Relaxed structures from a DFT study of the Zr adatom on Al/Zr-terminated L12 Zr3Al(100)

They can include metastable forms and reference structures, such as a clean host or a free molecule. Learned potentials proposed many of the starting structures, and made any amorphous part.

A slab (Al24Zr57), relaxed in r2SCAN with the first 32 atoms held:
81
Lattice="8.7549 -8.7549 0 8.7549 8.7549 0 0 0 24" pbc="T T F"
Zr 6.566 -6.566 6.5
Al 4.377 -4.377 6.5
Al 8.755 -4.377 6.5
Zr 2.189 -2.189 6.5
Zr 6.566 -2.189 6.5
Zr 10.944 -2.189 6.5
Al 0 0 6.5
Al 4.377 0 6.5
Al 8.755 0 6.5
Al 13.132 0 6.5
Zr 2.189 2.189 6.5
Zr 6.566 2.189 6.5
Zr 10.944 2.189 6.5
Al 4.377 4.377 6.5
Al 8.755 4.377 6.5
Zr 6.566 6.566 6.5
Zr 8.755 -6.566 8.689
Zr 6.566 -4.377 8.689
Zr 10.944 -4.377 8.689
Zr 4.377 -2.189 8.689
Zr 8.755 -2.189 8.689
Zr 13.132 -2.189 8.689
Zr 2.189 0 8.689
Zr 6.566 0 8.689
Zr 10.944 0 8.689
Zr 15.321 0 8.689
Zr 4.377 2.189 8.689
Zr 8.755 2.189 8.689
Zr 13.132 2.189 8.689
Zr 6.566 4.377 8.689
Zr 10.944 4.377 8.689
Zr 8.755 6.566 8.689
Zr 6.568 -6.562 10.901
Al 8.758 -4.373 10.908
Al 13.129 -4.373 10.908
Zr 6.572 -2.195 10.904
Zr 10.944 -2.189 10.909
Al 0.003 -0.005 10.92
Al 4.374 -0.005 10.92
Al 8.762 0.001 10.902
Al 13.125 0.001 10.902
Zr 2.189 2.19 10.903
Zr 6.565 2.193 10.901
Zr 10.944 2.197 10.911
Al 8.765 4.382 10.93
Al 13.122 4.382 10.93
Zr 6.561 6.561 10.904
Zr 10.944 6.559 10.944
Zr 8.762 -6.553 13.126
Zr 6.584 -4.366 13.128
Zr 8.771 -2.183 13.141
Zr 13.117 -2.183 13.141
Zr 6.583 -0.003 13.107
Zr 15.305 -0.003 13.107
Zr 4.371 2.202 13.126
Zr 8.763 2.175 13.114
Zr 13.124 2.175 13.114
Zr 6.548 4.39 13.128
Zr 10.944 -4.373 13.159
Zr 4.382 -2.191 13.157
Zr 2.189 0.002 13.157
Zr 10.943 0.019 13.156
Zr 10.944 4.374 13.248
Zr 8.751 6.564 13.157
Al 6.548 2.166 15.137
Al 15.339 2.166 15.137
Al 6.57 -2.164 15.159
Al 10.944 -2.176 15.177
Al 15.317 -2.164 15.159
Al 10.944 2.139 15.199
Al 2.189 2.158 15.165
Zr 4.48 0.083 15.341
Zr 17.407 0.083 15.341
Zr 4.594 -4.427 15.436
Zr 8.745 -4.37 15.358
Zr 8.714 0.012 15.374
Zr 13.173 0.012 15.374
Zr 8.537 4.329 15.436
Zr 4.387 4.386 15.358
Zr 10.944 6.531 15.423
Al 10.943 4.115 16.888

A slab (Al24Zr57), relaxed in r2SCAN with the first 32 atoms held:
81
Lattice="8.7549 -8.7549 0 8.7549 8.7549 0 0 0 24" pbc="T T F"
Zr 6.566 -6.566 6.5
Al 4.377 -4.377 6.5
Al 8.755 -4.377 6.5
Zr 2.189 -2.189 6.5
Zr 6.566 -2.189 6.5
Zr 10.944 -2.189 6.5
Al 0 0 6.5
Al 4.377 0 6.5
Al 8.755 0 6.5
Al 13.132 0 6.5
Zr 2.189 2.189 6.5
Zr 6.566 2.189 6.5
Zr 10.944 2.189 6.5
Al 4.377 4.377 6.5
Al 8.755 4.377 6.5
Zr 6.566 6.566 6.5
Zr 8.755 -6.566 8.689
Zr 6.566 -4.377 8.689
Zr 10.944 -4.377 8.689
Zr 4.377 -2.189 8.689
Zr 8.755 -2.189 8.689
Zr 13.132 -2.189 8.689
Zr 2.189 0 8.689
Zr 6.566 0 8.689
Zr 10.944 0 8.689
Zr 15.321 0 8.689
Zr 4.377 2.189 8.689
Zr 8.755 2.189 8.689
Zr 13.132 2.189 8.689
Zr 6.566 4.377 8.689
Zr 10.944 4.377 8.689
Zr 8.755 6.566 8.689
Al 8.759 -4.375 10.909
Al 13.129 -4.376 10.909
Zr 2.189 -2.186 10.903
Zr 6.572 -2.182 10.916
Zr 10.944 -2.184 10.923
Zr 15.315 -2.182 10.916
Al 0 0 10.92
Al 4.377 0 10.92
Al 8.755 0 10.928
Al 13.132 0 10.929
Zr 2.189 2.186 10.903
Zr 6.572 2.182 10.916
Zr 10.944 2.185 10.923
Zr 15.315 2.182 10.916
Al 8.759 4.375 10.909
Al 13.128 4.376 10.909
Zr 8.756 -6.543 13.096
Zr 6.566 -4.377 13.133
Zr 4.376 -2.212 13.096
Zr 4.376 2.212 13.096
Zr 6.566 4.377 13.133
Zr 8.756 6.543 13.096
Zr 10.944 -4.42 13.164
Zr 8.766 -2.2 13.154
Zr 13.121 -2.201 13.154
Zr 2.188 0 13.151
Zr 6.565 0 13.172
Zr 10.944 0 13.17
Zr 15.322 0 13.172
Zr 8.766 2.2 13.154
Zr 13.121 2.201 13.154
Zr 10.944 4.42 13.164
Al 6.54 -6.534 15.175
Al 6.592 -2.221 15.175
Al 10.944 -2.217 15.174
Al 2.188 -2.147 15.226
Al 2.188 2.147 15.226
Al 6.592 2.221 15.175
Al 10.944 2.217 15.174
Al 6.54 6.534 15.175
Zr 8.735 -4.417 15.38
Zr 4.397 -4.338 15.38
Zr 4.479 0 15.395
Zr 8.768 0 15.374
Zr 13.119 0 15.374
Zr 17.408 0 15.395
Zr 4.397 4.338 15.38
Zr 8.735 4.417 15.38
Zr 2.189 0 17.099
